Relaxed crystal structures

Be3N2 (R3m), relaxed in r2SCAN+rVV10:
{"group": "R3m", "cell": {"a": 2.832, "c": 14.569}, "sites": [["N", "3a", 0, 0, 0], ["N", "3a", 0, 0, 0.4958], ["Be", "3a", 0, 0, 0.3805], ["Be", "3a", 0, 0, 0.6093], ["Be", "3a", 0, 0, 0.1509]]}

Be3N2 (P-4m2), relaxed in r2SCAN+rVV10:
{"group": "P-4m2", "cell": {"a": 2.868, "c": 4.145}, "sites": [["Be", "1b", 0.5, 0.5, 0], ["Be", "1c", 0.5, 0.5, 0.5], ["Be", "1d", 0, 0, 0.5], ["N", "2g", 0, 0.5, 0.2726]]}

Be2AlCN (R3m), relaxed in r2SCAN+rVV10:
{"group": "R3m", "cell": {"a": 3.083, "c": 15.496}, "sites": [["C", "3a", 0, 0, 0], ["N", "3a", 0, 0, 0.5005], ["Be", "3a", 0, 0, 0.3515], ["Be", "3a", 0, 0, 0.6105], ["Al", "3a", 0, 0, 0.1342]]}
